Relaxed structures from a DFT study of these cases:
- solid Hf(C5H5)2(CH6B)2 (CH6B has SMILES [BH3-]C); molecular crystal, 4 formula units per primitive cell, hypothetical packing copied from the Zr analogue
- gaseous Hf(C5H5)2(CH6B)2 (CH6B has SMILES [BH3-]C); 4 formula units per primitive cell, hypothetical packing copied from the Zr analogue

They can include metastable forms, forms that only their symmetry keeps from distorting, and reference structures, such as a clean host or a free molecule. Many lattices were held, and may come from another functional.

The crystal (Hf(C5H5)2(CH6B)2), relaxed in rev-vdW-DF2 with the lattice free:
{"group": "Pna2_1", "cell": {"a": 15.091, "b": 9.236, "c": 9.204}, "sites": [["B", "4a", 0.0233, 0.2459, 0.0768], ["B", "4a", 0.228, 0.0641, 0.8961], ["C", "4a", 0.0007, 0.8535, 0.2391], ["C", "4a", 0.0239, 0.7031, 0.2415], ["C", "4a", 0.0359, 0.3714, 0.6498], ["C", "4a", 0.0668, 0.2588, 0.2357], ["C", "4a", 0.0732, 0.1296, 0.647], ["C", "4a", 0.0983, 0.2692, 0.5952], ["C", "4a", 0.1487, 0.5436, 0.8945], ["C", "4a", 0.1851, 0.9054, 0.886], ["C", "4a", 0.1894, 0.4769, 0.0176], ["C", "4a", 0.1997, 0.5073, 0.7698], ["C", "4a", 0.2321, 0.9119, 0.3137], ["C", "4a", 0.238, 0.8944, 0.468], ["H", "4a", 0.0341, 0.9394, 0.2985], ["H", "4a", 0.0357, 0.4871, 0.6279], ["H", "4a", 0.0361, 0.3592, 0.0005], ["H", "4a", 0.0369, 0.1796, 0.3112], ["H", "4a", 0.0552, 0.144, 0.0027], ["H", "4a", 0.0556, 0.3659, 0.2863], ["H", "4a", 0.057, 0.7683, 0.5721], ["H", "4a", 0.0783, 0.6553, 0.303], ["H", "4a", 0.0914, 0.6151, 0.8969], ["H", "4a", 0.1068, 0.0283, 0.6232], ["H", "4a", 0.1127, 0.9043, 0.8684], ["H", "4a", 0.1391, 0.2397, 0.2384], ["H", "4a", 0.1527, 0.2925, 0.5211], ["H", "4a", 0.1666, 0.4843, 0.1295], ["H", "4a", 0.1829, 0.8627, 0.2427], ["H", "4a", 0.1877, 0.5437, 0.6591], ["H", "4a", 0.1922, 0.569, 0.4181], ["H", "4a", 0.1935, 0.139, 0.9956], ["H", "4a", 0.1944, 0.8274, 0.5339], ["H", "4a", 0.1966, 0.844, 0.9875], ["H", "4a", 0.215, 0.8397, 0.7985], ["H", "4a", 0.2176, 0.1378, 0.7804], ["Hf", "4a", 0.1256, 0.2812, 0.8578]]}

A free molecule (2 B, 12 C, 22 H and 1 Hf atoms), relaxed in rev-vdW-DF2:
37
pbc="F F F"
H 0.876 2.904 2.684
H 1.59 1.298 2.502
H 0.361 1.596 3.751
H 2.15 2.808 -1.974
H 0.413 2.485 -2.032
H 1.48 1.881 -3.319
H 0.743 -1.03 2.919
H 2.746 -0.849 1.127
H -1.167 -2.624 1.879
H 2.093 -2.343 -1.014
H -0.311 -3.473 -0.548
H -3.205 0.243 0.753
H -2.718 -2.247 -0.163
H -2.136 1.999 -0.984
H -1.292 -2.02 -2.455
H -0.967 0.607 -2.971
H -1.581 2.124 1.822
H 2.818 0.211 -1.531
H -0.21 1.662 0.481
H -0.923 0.276 1.744
H 1.527 0.823 -0.172
H 0.926 -0.27 -1.744
C 0.643 1.826 2.708
C 1.402 2.037 -2.228
C 0.789 -1.533 1.957
C 1.835 -1.431 1.019
C -0.234 -2.35 1.393
C 1.485 -2.22 -0.122
C 0.225 -2.809 0.124
C -2.669 -0.016 -0.156
C -2.411 -1.318 -0.637
C -2.107 0.918 -1.082
C -1.647 -1.201 -1.834
C -1.501 0.187 -2.124
B -0.549 1.497 1.687
B 1.706 0.688 -1.415
Hf -0.18 -0.339 -0.042
